Relaxed structures: amorphous Ta59Ba28Ge13 oxide

A learned potential made each cell by melting and quenching, and DFT then relaxed it at 0 K.

A cell of the glass, with its volume free (Ba9Ge4O67Ta20), relaxed in r2SCAN+rVV10:
100
Lattice="11.5306 0 0 0 11.5306 0 0 0 11.5306" pbc="T T T"
O 0.051 5.943 0.037
O 3.127 6.241 0.081
O 0.817 11.331 0.083
O 10.092 9.513 0.175
O 3.813 2.639 0.454
O 9.828 3.84 0.599
Ba 1.126 2.301 0.843
O 1.767 8.522 0.81
Ba 8.21 11.281 0.763
O 5.952 6.209 0.865
O 8.601 6.315 0.9
Ta 1.472 6.766 1.059
O 6.115 1.138 1.179
Ge 5.198 2.588 1.548
O 4.157 10.713 1.471
Ta 10.282 5.535 1.584
O 6.387 3.844 1.958
Ta 7.307 5.494 2.134
Ba 4.631 8.242 2.089
O 11.255 7.055 2.23
O 0.11 4.334 2.401
O 6.538 9.992 2.51
Ba 0.284 10.039 2.64
Ta 5.405 11.447 2.628
O 2.307 6.146 2.684
O 1.813 0.568 2.78
O 9.824 0.462 2.858
O 8.987 5.11 3.048
O 4.616 1.927 3.079
O 2.366 3.053 3.243
O 6.626 6.563 3.49
O 7.087 0.834 3.731
O 2.172 8.685 3.837
Ta 2.893 1.272 4.05
Ta 1.146 4.271 3.997
O 4.229 11.325 4.186
Ta 8.777 0.645 4.346
Ta 2.351 7.015 4.537
O 0.587 6.037 4.623
O 4.279 7.173 4.574
O 0.222 3.055 5.023
O 2.744 4.958 5.074
O 8.888 10.497 5.167
Ba 9.86 6.841 5.362
O 2.009 0.43 5.52
Ta 6.135 6.81 5.46
O 7.336 8.39 5.499
O 9.293 2.059 5.55
O 5.344 4.92 5.848
O 0.193 9.849 5.849
O 3.141 2.488 5.924
O 7.594 5.925 6.135
Ba 3.432 9.807 6.151
O 1.969 7.535 6.409
Ta 3.796 4.173 6.504
Ta 10.628 2.906 6.66
O 10.16 4.637 6.74
Ta 8.09 9.604 6.749
O 5.191 7.685 6.919
O 6.577 10.747 6.896
O 0.016 1.001 7.151
O 9.779 8.812 7.29
O 4.03 0.59 7.373
Ta 2.036 1.235 7.37
Ta 11.257 10.524 7.422
O 1.053 3.266 7.546
O 9.314 11.228 7.666
O 2.993 5.327 7.763
O 7.023 1.587 7.896
Ba 7.125 4.221 7.92
O 1.678 10.94 7.933
Ge 2.222 6.884 8.012
O 4.565 3.319 8.139
Ta 5.627 0.259 8.299
O 9.604 2.582 8.357
O 7.32 8.564 8.409
O 0.769 6.088 8.735
Ta 5.502 8.175 8.78
O 4.898 10.009 8.763
O 3.216 7.951 8.915
Ta 8.519 0.908 8.991
Ge 1.172 4.332 8.997
O 5.596 6.216 9.082
O 2.488 1.709 9.208
O 11.422 9.669 9.254
O 7.238 11.243 9.645
O 8.879 5.105 9.683
Ba 9.741 7.585 9.804
O 4.949 1.139 9.909
Ta 4.009 2.812 9.944
O 11.497 3.546 10.01
O 2.544 4.133 10.06
O 9.99 0.423 10.256
Ta 9.591 3.562 10.278
O 8.179 2.282 10.42
O 5.287 4.188 10.61
Ba 3.006 10.329 10.608
O 5.183 8.051 10.726
Ge 11.051 10.6 10.74
Ta 4.873 6.047 10.875

A cell of the glass, with its volume free (Ba10Ge4O68Ta20), relaxed in r2SCAN+rVV10:
102
Lattice="11.7166 0 0 0 11.7166 0 0 0 11.7166" pbc="T T T"
O 10.707 6.781 0.187
Ba 3.911 7.898 0.311
O 9.642 9.616 0.287
O 7.458 2.115 0.604
O 5.092 0.398 0.809
O 6.045 9.254 0.829
Ta 5.526 2.121 1.001
O 0.35 10.854 1.034
Ta 7.804 9.737 1.076
O 3.485 2.704 1.338
O 5.691 4.306 1.309
Ge 11.431 3.934 1.373
Ge 0.077 6.957 1.479
O 1.296 8.214 1.462
O 0.832 2.555 1.685
Ta 3.958 4.653 1.763
O 0.791 5.307 1.776
O 3.446 9.63 2.149
O 8.271 8.187 2.227
Ta 1.691 10.015 2.248
O 7.889 11.017 2.338
O 8.451 5.465 2.395
O 3.894 6.346 2.422
Ba 10.364 0.743 2.452
O 10.218 3.477 2.582
O 2.25 0.289 2.728
O 5.581 2.032 2.949
Ta 2.244 2.135 2.891
O 10.929 7.271 3.01
Ba 5.235 11.076 3.187
Ta 9.133 6.976 3.353
O 8.233 1.972 3.569
O 3.621 3.732 3.608
Ta 8.639 3.929 3.696
O 6.75 4.189 4.046
O 1.173 9.751 3.99
O 1.304 2.452 4.43
Ba 5.121 6.849 4.588
O 6.071 9.061 4.562
Ta 5.405 2.907 4.72
O 9.427 5.423 4.692
O 10.044 0.343 4.881
O 8.767 7.913 5.023
O 4.227 1.451 5.196
Ta 8.466 1.162 5.312
O 7.273 11.39 5.428
O 9.207 3.164 5.461
O 2.87 7.942 5.534
Ta 1.732 9.275 5.924
O 6.677 2.212 6.029
O 11.575 8.771 5.962
Ge 6.309 9.996 5.972
O 4.933 4.302 6.053
O 2.249 11.122 6.053
Ba 2.184 4.27 6.233
Ba 0.152 1.065 6.382
Ta 9.875 8.302 6.503
O 4.808 10.675 6.503
Ta 9.767 4.667 6.819
O 7.687 5.097 6.802
O 10.52 6.432 6.832
O 11.397 3.706 6.943
O 9.311 10.121 6.877
Ta 3.675 0.574 6.951
O 8.818 1.437 7.23
O 2.445 1.957 7.184
O 5.462 6.793 7.169
O 6.953 9.027 7.32
Ta 6.023 4.958 7.603
O 1.644 9.141 7.887
O 5.185 1.254 7.998
Ta 7.086 1.657 8.079
O 9.427 8.167 8.39
O 7.204 11.447 8.512
O 6.625 3.439 8.625
O 4.134 4.66 8.647
Ta 8.467 9.989 8.628
O 3.065 11.405 8.623
O 9.566 4.579 8.681
Ta 6.126 7.789 8.724
O 6.552 6.037 9.345
Ba 11.252 6.715 9.523
O 4.607 8.349 9.482
Ta 1.774 10.287 9.462
Ba 11.182 2.439 9.582
O 9.792 10.866 9.557
O 8.184 1.881 9.775
O 7.357 8.87 9.803
O 1.928 3.259 9.915
O 0.564 11.697 9.903
Ta 3.604 3.824 10.211
Ba 5.147 10.972 10.241
O 0.215 9.18 10.302
O 4.939 2.614 10.842
O 2.782 9.938 10.93
Ba 8.079 4.557 10.998
Ta 10.984 10.588 11.143
Ge 8.33 0.957 11.247
O 7.549 11.145 11.299
O 10.693 3.895 11.542
O 10.048 0.77 11.602
O 3.421 5.127 11.621

A cell of the glass, with its volume free (Ba9Ge5O69Ta20), relaxed in r2SCAN+rVV10:
103
Lattice="11.7319 0 0 0 11.7319 0 0 0 11.7319" pbc="T T T"
O 8.108 0.89 0.158
Ta 0.961 5.807 0.359
O 10.893 11.445 0.439
O 7.48 7.265 0.617
O 5.342 9.401 0.606
Ta 3.715 10.442 0.877
O 2.109 0.043 0.968
O 2.492 4.912 1.23
O 11.001 4.396 1.439
Ta 0.427 0.497 1.649
O 0.966 2.3 1.639
Ta 6.863 8.659 1.571
O 0.576 7.034 1.849
O 8.053 10.144 1.91
O 4.82 0.137 2.087
O 4.059 2.917 2.075
Ba 8.03 5.081 2.217
O 5.378 5.392 2.293
O 3.239 9.5 2.482
O 10.608 1.519 2.635
Ta 3.706 4.957 2.707
O 7.788 2.308 2.802
Ta 11.545 3.413 2.898
O 5.569 8.314 2.923
O 8.051 7.989 3.12
Ta 4.374 1.492 3.226
O 3.106 6.728 3.303
O 0.552 11.251 3.277
Ta 11.57 7.268 3.587
O 10.663 8.98 3.558
Ta 8.86 9.594 3.617
O 10.137 6.226 3.694
Ta 9.028 1.7 3.89
O 0.857 4.769 3.852
Ta 3.974 8.348 3.874
O 2.876 0.781 4
O 10.035 3.462 4.083
O 8.733 11.545 4.069
O 0.964 2.376 4.327
O 3.535 3.943 4.358
O 5.668 1.688 4.615
O 6.587 4.407 4.615
Ta 0.988 0.524 4.819
O 4.896 7.138 5.172
O 2.448 8.733 5.237
O 4.623 9.924 5.178
O 0.492 7.146 5.344
Ta 1.824 3.902 5.413
O 8.101 9.374 5.379
Ge 6.077 5.927 5.473
O 11.091 0.72 5.631
Ge 6.502 2.938 5.58
O 7.686 6.631 5.618
O 8.152 2.215 5.651
Ba 10.128 5.363 6.229
O 2.374 5.53 6.223
O 1.953 11.368 6.24
Ge 3.27 10.09 6.318
Ba 6.63 11.519 6.341
O 2.651 2.39 6.466
O 0.391 3.777 6.646
Ta 2.02 7.377 6.738
O 5.523 5.111 6.872
Ta 7.881 8.13 6.892
O 5.868 2.473 7.133
O 4.138 11.271 7.478
O 9.345 7.402 7.628
O 2.67 9.076 7.663
Ta 2.871 1.043 7.759
O 6.394 7.506 7.852
Ba 10.655 1.815 7.964
O 0.705 7.174 7.968
O 7.941 9.879 7.959
O 3.496 6.753 8.099
Ta 5.105 5.911 8.643
O 1.318 0.958 8.694
Ba 1.607 4.812 8.808
O 3.943 1.845 9.03
O 6.745 4.473 9.026
O 6.701 1.097 9.117
Ta 5.709 2.939 9.077
O 10.373 4.237 9.076
O 4.222 4.28 9.274
Ba 4.701 9.175 9.586
Ge 8.556 10.117 9.599
O 9.556 11.633 9.64
Ba 8.295 6.511 10.098
Ba 0.429 8.77 10.061
O 5.545 6.816 10.163
O 9.534 8.886 10.235
O 7.063 10.506 10.464
Ta 6.436 0.623 10.92
O 10.598 2.114 10.91
Ta 10.482 4.116 10.933
O 1.855 6.762 10.856
O 5.793 2.48 10.981
O 0.837 4.072 11.091
O 10.965 6.073 11.144
O 4.692 11.69 11.22
Ge 9.709 0.669 11.251
O 2.773 9.639 11.265
Ba 2.992 2.477 11.52
O 8.767 4.343 11.52

A cell of the glass, with its volume free (Ba10Ge4O68Ta20), relaxed in r2SCAN+rVV10:
102
Lattice="11.6572 0 0 0 11.6572 0 0 0 11.6572" pbc="T T T"
Ba 4.385 9.16 0.045
O 3.246 6.338 0.064
Ta 3.269 1.685 0.217
Ge 7.958 7.199 0.314
O 7.263 2.022 0.458
O 10.154 1.918 0.611
O 3.257 3.628 0.616
O 11.05 8.353 0.702
Ba 6.008 4.359 0.833
Ta 11.176 6.305 0.949
O 4.085 0.24 1.113
O 11.132 4.38 1.243
Ba 9.42 10.674 1.299
O 1.758 1.585 1.426
Ta 2.795 5.212 1.644
O 8.501 4.354 1.921
O 1.28 6.4 1.894
Ge 7.188 1.527 2.133
O 7.742 7.194 2.091
O 6.711 11.444 2.083
Ta 10.042 3.088 2.185
O 4.305 5.73 2.447
O 10.323 6.663 2.571
O 8.741 1.727 2.843
O 5.759 2.252 2.813
O 4.403 9.77 2.848
Ta 4.909 11.509 2.895
O 2.162 3.953 3.122
O 11.114 10.273 3.101
O 11.38 2.171 3.192
Ta 8.568 5.823 3.234
Ta 1.641 1.805 3.294
O 3.564 1.313 3.552
O 9.792 4.299 4.035
Ba 0.66 7.896 3.992
O 1.238 0.151 4.122
O 6.975 5.341 4.096
Ba 5.2 7.643 4.348
O 5.605 0.211 4.624
Ta 11.097 11.23 4.669
O 9.184 11.388 4.652
Ta 5.004 2.162 4.906
O 2.811 6.451 4.87
O 9.304 6.692 4.854
O 4.209 3.949 5.039
O 0.419 5.28 4.953
O 1.668 2.598 5.093
Ta 2.372 4.693 5.061
O 7.16 9.257 5.299
O 6.706 2.819 5.42
Ta 10.326 5.308 5.691
O 10.769 9.664 5.751
O 11.194 1.172 5.992
Ta 8.622 10.04 5.969
Ta 6.75 4.757 6.106
O 6.1 6.458 6.334
O 4.297 1.558 6.464
O 1.305 8.86 6.486
O 8.582 4.776 6.621
Ta 0.665 2.564 6.694
O 4.095 8.863 6.698
O 1.962 4.148 6.878
O 10.885 3.788 7.004
O 10.87 6.795 6.955
O 8.002 11.256 7.15
Ba 8.591 2.047 7.253
Ba 5.47 11.003 7.319
O 9.315 8.945 7.539
Ta 11.339 8.58 7.575
O 6.05 4.188 7.72
Ta 2.71 8.946 7.859
O 1.466 1.553 8.026
O 0.035 10.508 8.182
Ba 3.897 2.956 8.527
O 1.206 7.697 8.589
O 2.605 10.664 8.615
O 6.427 1.434 8.741
Ba 5.633 6.576 8.782
O 6.752 9.087 8.818
O 3.037 5.336 9.203
O 8.262 6.872 9.165
Ta 0.887 0.088 9.301
Ba 10.178 5.189 9.283
O 3.598 8.012 9.339
Ta 8.425 8.647 9.302
O 11.066 1.314 9.579
O 10.688 8.537 9.572
O 8.918 3.04 9.775
Ta 2.24 6.684 10.122
O 2.339 1.036 10.421
O 8.522 0.316 10.534
Ta 6.562 0.969 10.497
Ge 9.648 1.711 10.586
O 5.723 11.041 10.57
O 0.513 6.086 10.832
O 4.946 2.137 10.949
Ge 0.163 9.009 10.937
O 0.214 10.78 10.89
O 1.829 8.567 11.074
O 8.324 8.822 11.3
O 6.41 6.701 11.393
O 9.412 6.224 11.652

A cell of the glass, with its volume free (Ba9Ge5O69Ta20), relaxed in r2SCAN+rVV10:
103
Lattice="11.7183 0 0 0 11.7183 0 0 0 11.7183" pbc="T T T"
Ta 0.54 10.682 0.022
O 10.441 10.173 0.087
Ta 5.822 5.359 0.186
Ta 9.366 0.2 0.416
O 11.393 0.753 0.465
O 2.226 11.599 0.582
O 5.04 3.696 0.732
O 1.182 8.988 0.689
O 10.682 3.648 1.114
O 2.668 5.079 1.064
O 7.426 5.73 1.116
Ta 3.106 3.262 1.177
Ba 9.847 7.694 1.229
O 4.725 11.638 1.179
Ba 5.471 8.882 1.334
O 8.988 1.452 1.693
Ba 6.505 1.651 2.127
O 9.273 10.68 2.146
O 5.248 5.942 2.231
O 2.763 7.453 2.213
O 2.335 1.849 2.269
Ge 1.63 8.91 2.471
O 3.16 9.906 2.51
O 0.503 10.467 2.609
Ta 3.126 0.107 2.65
Ta 3.416 5.787 2.911
O 3.678 3.846 3.003
Ta 7.213 5.99 3.118
O 0.21 7.891 3.109
O 9.016 5.855 3.161
Ba 9.858 3.149 3.481
O 6.991 7.768 3.478
Ta 10.518 10.778 3.535
O 4.541 0.799 3.558
O 1.591 5.545 3.89
O 10.621 0.739 4.09
O 2.25 11.647 4.458
O 7.5 1.58 4.569
O 6.871 4.701 4.555
O 4.077 6.338 4.597
O 1.98 8.787 4.589
Ta 0.874 7.013 4.739
O 9.268 9.956 4.838
Ba 3.172 2.435 5.251
O 11.606 10.203 5.408
Ge 1.653 10.317 5.401
O 10.946 6.561 5.53
O 9.794 3.842 5.903
Ba 7.144 8.654 5.958
O 5.912 11.375 6.222
Ta 6.972 1.119 6.252
O 5.757 2.745 6.345
Ge 6.502 4.334 6.252
O 1.961 6.863 6.322
Ta 3.996 6.642 6.521
O 4.65 8.353 6.49
O 8.779 0.313 6.572
O 3.251 4.62 6.603
Ge 10.592 5.177 6.589
Ta 9.971 10.604 6.561
O 5.787 5.849 6.793
O 1.564 1.476 7.082
O 0.44 4.471 7.065
O 2.04 10.471 7.12
O 7.686 4.249 7.573
O 9.253 9.267 7.558
O 11.13 11.567 7.771
Ta 2.035 5.052 7.98
O 9.791 5.778 8.041
Ba 10.01 2.335 8.109
Ba 4.41 10.095 8.222
Ta 1.219 0.185 8.287
O 7.379 1.373 8.336
O 3.377 6.466 8.396
O 7.534 7.451 8.658
Ta 7.812 5.628 8.947
O 6.91 10.078 8.859
O 0.806 6.243 9.024
O 2.538 3.701 9.197
O 2.877 0.602 9.437
O 0.594 1.635 9.637
Ta 7.266 0.049 9.667
Ta 8.553 8.957 9.668
O 9.026 10.878 9.849
O 10.089 7.87 9.897
O 0.932 10.555 9.946
O 5.401 0.23 10.033
O 11.05 4.022 10.008
Ta 10.879 6.004 9.986
O 6.397 5.029 10.091
Ge 2.224 2.256 10.156
O 8.942 5.512 10.399
O 9.572 1.724 10.752
O 3.887 9.792 10.851
Ba 2.378 7.197 11
Ta 3.887 11.597 11.203
O 3.613 2.036 11.327
O 7.783 8.7 11.297
Ta 11.15 2.698 11.419
O 4.892 6.863 11.504
O 7.475 0.194 11.623
O 11.573 6.355 11.614
O 1.438 3.019 11.653

A cell of the glass, with its volume free (Ba10Ge4O68Ta20), relaxed in r2SCAN+rVV10:
102
Lattice="11.7532 0 0 0 11.7532 0 0 0 11.7532" pbc="T T T"
O 1.785 3.905 0.02
O 3.214 6.622 0.082
Ba 3.653 9.316 0.341
Ba 7.894 9.74 0.432
Ta 1.721 5.706 0.489
O 10.021 4.852 0.575
Ta 10.459 6.785 0.578
O 9.702 0.561 1.048
O 2.894 1.729 0.955
Ba 4.961 4.806 1.328
O 1.832 10.912 1.324
O 7.008 0.852 1.501
O 9.079 7.401 1.684
O 0.183 6.588 1.783
O 5.58 10.015 1.859
O 8.784 2.825 2.242
Ta 2.366 0.522 2.437
O 2.307 5.345 2.359
Ba 11.281 3.717 2.626
O 7.091 5.477 2.599
Ba 11.525 9.515 2.565
O 2.138 8.286 2.728
Ta 8.727 0.903 2.79
O 8.168 10.799 3.045
O 5.843 3.284 3.157
O 7.172 8.361 3.161
Ge 6.538 10.003 3.292
O 3.899 0.21 3.373
O 1.111 1.721 3.371
Ta 8.248 6.812 3.449
Ta 7.623 3.732 3.501
O 10.431 0.858 3.654
Ta 1.791 6.721 3.685
O 9.238 5.056 3.753
O 1.419 11.015 3.835
O 7.775 1.688 4.22
O 9.902 7.583 4.185
O 0.297 5.562 4.436
Ta 0.293 0.495 4.781
O 3.214 6.741 4.782
Ba 3.41 9.606 4.828
O 5.993 10.347 4.899
Ba 5.298 1.576 5.086
O 0.752 7.997 5.096
O 7.447 6.863 5.229
O 11.223 10.465 5.246
O 7.504 3.939 5.41
Ta 10.795 6.538 5.596
O 1.727 0.902 5.933
O 10.815 0.979 6.331
Ge 0.125 9.224 6.297
O 5.388 5.474 6.375
O 9.397 5.685 6.478
Ta 7.141 5.473 6.556
Ba 7.992 9.27 6.583
O 3.652 2.847 6.705
O 10.507 8.183 6.662
Ba 9.872 3.264 7.103
Ba 3.022 5.341 7.072
O 0.21 5.941 7.139
O 1.574 9.721 7.224
O 0.87 3.239 7.265
Ta 2.208 2.037 7.489
O 3.517 0.275 7.925
Ge 10.975 0.286 7.93
O 7.37 3.989 7.989
O 7.223 6.911 8.031
O 10.636 10.315 8.014
O 6.283 10.804 8.018
O 0.914 0.465 8.408
O 10.005 1.306 8.936
Ta 0.14 5.888 9.036
O 11.425 7.732 9.032
Ta 2.101 10.672 8.961
Ta 5.032 11.58 9.02
O 5.803 1.664 9.257
O 4.859 4.618 9.292
O 1.873 5.57 9.307
O 2.532 2.543 9.423
O 10.551 4.473 9.422
O 3.832 9.96 9.357
Ta 6.268 3.611 9.497
O 8.782 8.756 9.568
Ta 7.736 7.111 9.822
Ta 10.706 9.291 9.815
O 0.928 9.701 10
O 7.56 5.047 10.348
O 2.4 0.165 10.489
O 9.431 6.494 10.597
O 10.397 11.032 10.574
O 7.996 0.415 10.735
Ge 9.305 4.511 10.727
O 8.938 2.789 10.877
Ta 9.934 1.093 10.98
O 6.524 7.81 10.952
O 5.331 11.485 11.013
Ta 1.902 1.936 11.066
O 0.256 6.309 11.099
O 0.013 1.763 11.236
O 6.099 3.026 11.446
Ta 6.5 1.15 11.533
O 10.625 8.631 11.669
